Relaxed crystal structures

Ca3LaO4 (Pm-3m), relaxed in r2SCAN:
{"group": "Pm-3m", "cell": {"a": 4.912}, "sites": [["La", "1a", 0, 0, 0], ["Ca", "3c", 0, 0.5, 0.5], ["O", "1b", 0.5, 0.5, 0.5], ["O", "3d", 0.5, 0, 0]]}

CaNbO3 (Pnma), relaxed in r2SCAN:
{"group": "Pnma", "cell": {"a": 5.649, "b": 7.874, "c": 5.497}, "sites": [["Ca", "4c", 0.0514, 0.25, 0.9906], ["Nb", "4b", 0, 0, 0.5], ["O", "4c", 0.4748, 0.25, 0.0845], ["O", "8d", 0.2956, 0.0444, 0.7001]]}

Ca4HfO4 (P4/nmm), relaxed in r2SCAN:
{"group": "P4/nmm", "origin": 2, "cell": {"a": 3.403, "c": 23.117}, "sites": [["Hf", "2c", 0.25, 0.25, 0.0379], ["O", "2c", 0.25, 0.25, 0.1355], ["Ca", "2c", 0.25, 0.25, 0.8613], ["Ca", "2c", 0.25, 0.25, 0.2416], ["O", "2c", 0.25, 0.25, 0.7588], ["O", "2c", 0.25, 0.25, 0.3446], ["Ca", "2c", 0.25, 0.25, 0.6551], ["Ca", "2c", 0.25, 0.25, 0.4483], ["O", "2c", 0.25, 0.25, 0.5518]]}

Ca4TaO4 (P4/nmm), relaxed in r2SCAN:
{"group": "P4/nmm", "origin": 2, "cell": {"a": 3.415, "c": 22.382}, "sites": [["Ta", "2c", 0.25, 0.25, 0.0279], ["O", "2c", 0.25, 0.25, 0.1255], ["Ca", "2c", 0.25, 0.25, 0.8735], ["Ca", "2c", 0.25, 0.25, 0.2333], ["O", "2c", 0.25, 0.25, 0.7665], ["O", "2c", 0.25, 0.25, 0.3399], ["Ca", "2c", 0.25, 0.25, 0.66], ["Ca", "2c", 0.25, 0.25, 0.4466], ["O", "2c", 0.25, 0.25, 0.5533]]}

Ca7MoO7 (P4/nmm), relaxed in r2SCAN:
{"group": "P4/nmm", "origin": 2, "cell": {"a": 3.379, "c": 36.718}, "sites": [["Mo", "2c", 0.25, 0.25, 0.0149], ["O", "2c", 0.25, 0.25, 0.0751], ["Ca", "2c", 0.25, 0.25, 0.9252], ["Ca", "2c", 0.25, 0.25, 0.1404], ["O", "2c", 0.25, 0.25, 0.8596], ["O", "2c", 0.25, 0.25, 0.2057], ["Ca", "2c", 0.25, 0.25, 0.7943], ["Ca", "2c", 0.25, 0.25, 0.2711], ["O", "2c", 0.25, 0.25, 0.7289], ["O", "2c", 0.25, 0.25, 0.3365], ["Ca", "2c", 0.25, 0.25, 0.6635], ["Ca", "2c", 0.25, 0.25, 0.4019], ["O", "2c", 0.25, 0.25, 0.5981], ["O", "2c", 0.25, 0.25, 0.4673], ["Ca", "2c", 0.25, 0.25, 0.5327]]}

Ca7WO7 (P4/nmm), relaxed in r2SCAN:
{"group": "P4/nmm", "origin": 2, "cell": {"a": 3.382, "c": 36.637}, "sites": [["W", "2c", 0.25, 0.25, 0.0148], ["O", "2c", 0.25, 0.25, 0.0742], ["Ca", "2c", 0.25, 0.25, 0.9261], ["Ca", "2c", 0.25, 0.25, 0.1397], ["O", "2c", 0.25, 0.25, 0.8602], ["O", "2c", 0.25, 0.25, 0.2051], ["Ca", "2c", 0.25, 0.25, 0.7948], ["Ca", "2c", 0.25, 0.25, 0.2707], ["O", "2c", 0.25, 0.25, 0.7293], ["O", "2c", 0.25, 0.25, 0.3362], ["Ca", "2c", 0.25, 0.25, 0.6638], ["Ca", "2c", 0.25, 0.25, 0.4017], ["O", "2c", 0.25, 0.25, 0.5983], ["O", "2c", 0.25, 0.25, 0.4672], ["Ca", "2c", 0.25, 0.25, 0.5328]]}

Ca4NbO4 (I4/mmm), relaxed in r2SCAN:
{"group": "I4/mmm", "cell": {"a": 3.388, "c": 67.753}, "sites": [["Nb", "2a", 0, 0, 0], ["Nb", "4e", 0, 0, 0.4784], ["O", "4e", 0, 0, 0.4448], ["Ca", "4e", 0, 0, 0.0553], ["O", "4e", 0, 0, 0.0908], ["Ca", "4e", 0, 0, 0.4093], ["Ca", "4e", 0, 0, 0.1261], ["O", "4e", 0, 0, 0.3739], ["O", "4e", 0, 0, 0.1615], ["Ca", "4e", 0, 0, 0.3385], ["Ca", "4e", 0, 0, 0.1969], ["O", "4e", 0, 0, 0.3031], ["O", "4e", 0, 0, 0.2323], ["Ca", "4e", 0, 0, 0.2677]]}

Ca7RuO7 (P4/nmm), relaxed in r2SCAN:
{"group": "P4/nmm", "origin": 2, "cell": {"a": 3.364, "c": 36.658}, "sites": [["Ru", "2c", 0.25, 0.25, 0.0148], ["O", "2c", 0.25, 0.25, 0.0745], ["Ca", "2c", 0.25, 0.25, 0.9274], ["Ca", "2c", 0.25, 0.25, 0.139], ["O", "2c", 0.25, 0.25, 0.8612], ["O", "2c", 0.25, 0.25, 0.2045], ["Ca", "2c", 0.25, 0.25, 0.7955], ["Ca", "2c", 0.25, 0.25, 0.2702], ["O", "2c", 0.25, 0.25, 0.7298], ["O", "2c", 0.25, 0.25, 0.3358], ["Ca", "2c", 0.25, 0.25, 0.6642], ["Ca", "2c", 0.25, 0.25, 0.4015], ["O", "2c", 0.25, 0.25, 0.5985], ["O", "2c", 0.25, 0.25, 0.4672], ["Ca", "2c", 0.25, 0.25, 0.5328]]}

Ca9ReO9 (P4/nmm), relaxed in r2SCAN:
{"group": "P4/nmm", "origin": 2, "cell": {"a": 3.36, "c": 46.361}, "sites": [["Re", "2c", 0.25, 0.25, 0.0126], ["O", "2c", 0.25, 0.25, 0.0591], ["Ca", "2c", 0.25, 0.25, 0.942], ["Ca", "2c", 0.25, 0.25, 0.1104], ["O", "2c", 0.25, 0.25, 0.8896], ["O", "2c", 0.25, 0.25, 0.1623], ["Ca", "2c", 0.25, 0.25, 0.8377], ["Ca", "2c", 0.25, 0.25, 0.2142], ["O", "2c", 0.25, 0.25, 0.7858], ["O", "2c", 0.25, 0.25, 0.2662], ["Ca", "2c", 0.25, 0.25, 0.7338], ["Ca", "2c", 0.25, 0.25, 0.3182], ["O", "2c", 0.25, 0.25, 0.6818], ["O", "2c", 0.25, 0.25, 0.3701], ["Ca", "2c", 0.25, 0.25, 0.6299], ["Ca", "2c", 0.25, 0.25, 0.4221], ["O", "2c", 0.25, 0.25, 0.5779], ["O", "2c", 0.25, 0.25, 0.474], ["Ca", "2c", 0.25, 0.25, 0.526]]}

Ca9ReO9 (P4/nmm), relaxed in PBEsol:
{"group": "P4/nmm", "origin": 2, "cell": {"a": 3.339, "c": 46.084}, "sites": [["Re", "2c", 0.25, 0.25, 0.0129], ["O", "2c", 0.25, 0.25, 0.0589], ["Ca", "2c", 0.25, 0.25, 0.9422], ["Ca", "2c", 0.25, 0.25, 0.1103], ["O", "2c", 0.25, 0.25, 0.8898], ["O", "2c", 0.25, 0.25, 0.1621], ["Ca", "2c", 0.25, 0.25, 0.8379], ["Ca", "2c", 0.25, 0.25, 0.2141], ["O", "2c", 0.25, 0.25, 0.7859], ["O", "2c", 0.25, 0.25, 0.2661], ["Ca", "2c", 0.25, 0.25, 0.7339], ["Ca", "2c", 0.25, 0.25, 0.3181], ["O", "2c", 0.25, 0.25, 0.6819], ["O", "2c", 0.25, 0.25, 0.37], ["Ca", "2c", 0.25, 0.25, 0.63], ["Ca", "2c", 0.25, 0.25, 0.422], ["O", "2c", 0.25, 0.25, 0.578], ["O", "2c", 0.25, 0.25, 0.474], ["Ca", "2c", 0.25, 0.25, 0.526]]}

Ca9ReO9 (P4/nmm), relaxed in r2SCAN:
{"group": "P4/nmm", "origin": 2, "cell": {"a": 3.367, "c": 92.43}, "sites": [["Re", "2c", 0.25, 0.25, 0.0091], ["Re", "2c", 0.25, 0.25, 0.9787], ["Ca", "2c", 0.25, 0.25, 0.0443], ["O", "2c", 0.25, 0.25, 0.9552], ["O", "2c", 0.25, 0.25, 0.0705], ["Ca", "2c", 0.25, 0.25, 0.9295], ["Ca", "2c", 0.25, 0.25, 0.0965], ["O", "2c", 0.25, 0.25, 0.9035], ["O", "2c", 0.25, 0.25, 0.1225], ["Ca", "2c", 0.25, 0.25, 0.8775], ["Ca", "2c", 0.25, 0.25, 0.1485], ["O", "2c", 0.25, 0.25, 0.8515], ["O", "2c", 0.25, 0.25, 0.1746], ["Ca", "2c", 0.25, 0.25, 0.8254], ["Ca", "2c", 0.25, 0.25, 0.2006], ["O", "2c", 0.25, 0.25, 0.7994], ["O", "2c", 0.25, 0.25, 0.2266], ["Ca", "2c", 0.25, 0.25, 0.7734], ["Ca", "2c", 0.25, 0.25, 0.2527], ["O", "2c", 0.25, 0.25, 0.7473], ["O", "2c", 0.25, 0.25, 0.2787], ["Ca", "2c", 0.25, 0.25, 0.7213], ["Ca", "2c", 0.25, 0.25, 0.3047], ["O", "2c", 0.25, 0.25, 0.6953], ["O", "2c", 0.25, 0.25, 0.3308], ["Ca", "2c", 0.25, 0.25, 0.6692], ["Ca", "2c", 0.25, 0.25, 0.3568], ["O", "2c", 0.25, 0.25, 0.6432], ["O", "2c", 0.25, 0.25, 0.3828], ["Ca", "2c", 0.25, 0.25, 0.6172], ["Ca", "2c", 0.25, 0.25, 0.4089], ["O", "2c", 0.25, 0.25, 0.5911], ["O", "2c", 0.25, 0.25, 0.4349], ["Ca", "2c", 0.25, 0.25, 0.5651], ["Ca", "2c", 0.25, 0.25, 0.4609], ["O", "2c", 0.25, 0.25, 0.5391], ["O", "2c", 0.25, 0.25, 0.487], ["Ca", "2c", 0.25, 0.25, 0.513]]}

Ca9ReO9 (P4/mmm), relaxed in r2SCAN:
{"group": "P4/mmm", "cell": {"a": 3.36, "c": 69.531}, "sites": [["Re", "1a", 0, 0, 0], ["Re", "2h", 0.5, 0.5, 0.0196], ["Ca", "2g", 0, 0, 0.0493], ["O", "2h", 0.5, 0.5, 0.0503], ["O", "2g", 0, 0, 0.0843], ["Ca", "2h", 0.5, 0.5, 0.0844], ["Ca", "2g", 0, 0, 0.1189], ["O", "2h", 0.5, 0.5, 0.119], ["O", "2g", 0, 0, 0.1536], ["Ca", "2h", 0.5, 0.5, 0.1536], ["Ca", "2g", 0, 0, 0.1882], ["O", "2h", 0.5, 0.5, 0.1882], ["O", "2g", 0, 0, 0.2229], ["Ca", "2h", 0.5, 0.5, 0.2229], ["Ca", "2g", 0, 0, 0.2575], ["O", "2h", 0.5, 0.5, 0.2575], ["O", "2g", 0, 0, 0.2921], ["Ca", "2h", 0.5, 0.5, 0.2921], ["Ca", "2g", 0, 0, 0.3268], ["O", "2h", 0.5, 0.5, 0.3268], ["O", "2g", 0, 0, 0.3614], ["Ca", "2h", 0.5, 0.5, 0.3614], ["Ca", "2g", 0, 0, 0.3961], ["O", "2h", 0.5, 0.5, 0.3961], ["O", "2g", 0, 0, 0.4307], ["Ca", "2h", 0.5, 0.5, 0.4307], ["Ca", "2g", 0, 0, 0.4654], ["O", "2h", 0.5, 0.5, 0.4654], ["O", "1b", 0, 0, 0.5], ["Ca", "1d", 0.5, 0.5, 0.5]]}
